Relaxed structures: Im-3m K(100) on P4/nmm InBi(001)

4 cells of K(100) on 5 of InBi(001), with [010] along [120]; the film is strained by +2.6% and +2.6% in the plane and −3.1% along its normal. The learned potential PET-MAD placed the film on the substrate, for up to three pairs of terminations. DFT then relaxed up to 6 Å on each side of the interface, with the rest of the substrate held and the rest of the film rigid, and the same atoms of each slab alone.

The interface (Bi30In30K20), relaxed in r2SCAN+rVV10:
80
Lattice="4.8673 9.7347 0 -9.7347 4.8673 0 0 0 38.4" pbc="T T F"
Bi -4.854 2.441 6.836
Bi 0.013 2.441 6.836
Bi -4.854 7.308 6.836
Bi 0.013 7.308 6.836
Bi -4.854 12.176 6.836
In 0.003 0.005 8.626
In -2.421 2.437 8.623
In -4.865 4.872 8.626
In 0.002 4.872 8.626
In -7.288 7.305 8.623
In -2.421 7.305 8.623
In 2.447 7.305 8.623
In -4.865 9.74 8.626
In 0.002 9.74 8.626
In -2.421 12.172 8.623
Bi -7.302 4.871 10.508
Bi -2.435 4.871 10.508
Bi 2.433 4.871 10.508
Bi -2.435 9.739 10.508
Bi 2.433 9.738 10.508
Bi -4.867 2.434 11.832
Bi 0 2.434 11.832
Bi -4.867 7.301 11.832
Bi 0 7.301 11.832
Bi -4.867 12.168 11.832
In 0 0 13.729
In -2.434 2.434 13.729
In -4.867 4.867 13.729
In 0 4.867 13.729
In -7.301 7.301 13.729
In -2.434 7.301 13.729
In 2.434 7.301 13.729
In -4.867 9.735 13.729
In 0 9.735 13.729
In -2.434 12.168 13.729
Bi -7.301 4.867 15.627
Bi -2.434 4.867 15.627
Bi 2.434 4.867 15.627
Bi -2.434 9.735 15.627
Bi 2.434 9.735 15.627
Bi -4.805 2.447 17.052
Bi -0.004 2.43 17.089
Bi 0.006 7.232 17.052
Bi -4.935 7.285 17.051
Bi -4.888 12.234 17.05
In -2.472 7.248 18.759
In 0.046 9.702 18.759
In -4.928 9.765 18.759
In -2.408 12.222 18.762
In -2.405 2.398 18.919
In -0.042 4.83 18.917
In -9.706 4.9 18.919
In -4.874 4.867 18.854
In -7.342 7.336 18.917
In 2.428 7.301 18.851
Bi -2.442 9.733 20.607
Bi -2.505 4.835 20.828
Bi -7.245 4.9 20.829
Bi 2.393 4.931 20.828
Bi 2.458 9.67 20.827
K -0.169 7.296 21.537
K -4.881 7.46 21.54
K -0.002 12.004 21.55
K -4.714 12.174 21.552
K -0.011 2.428 22.157
K -4.862 4.869 24.223
K 2.414 7.284 24.223
K -2.445 9.724 24.315
K -1.227 6.074 26.6
K -6.094 8.508 26.6
K 1.207 10.941 26.6
K -3.66 13.375 26.6
K -0.009 2.418 29.166
K -4.876 4.852 29.166
K 2.425 7.286 29.166
K -2.442 9.719 29.166
K -1.225 6.073 31.733
K -6.093 8.507 31.733
K 1.208 10.94 31.733
K -3.659 13.374 31.733

The strained slab of Im-3m K(100) alone (K20), relaxed in r2SCAN+rVV10:
20
Lattice="4.8673 9.7347 0 -9.7347 4.8673 0 0 0 24" pbc="T T F"
K -1.208 6.089 6.907
K -6.064 8.491 6.906
K 1.22 10.937 6.907
K -3.618 13.38 6.909
K -0.002 2.421 9.474
K -4.874 4.851 9.485
K 2.438 7.279 9.477
K -2.442 9.727 9.483
K -1.23 6.072 11.961
K -6.097 8.506 11.961
K 1.204 10.939 11.961
K -3.663 13.373 11.961
K -0.012 2.416 14.527
K -4.879 4.85 14.527
K 2.422 7.284 14.527
K -2.446 9.717 14.527
K -1.229 6.071 17.094
K -6.096 8.504 17.094
K 1.205 10.938 17.094
K -3.662 13.372 17.094
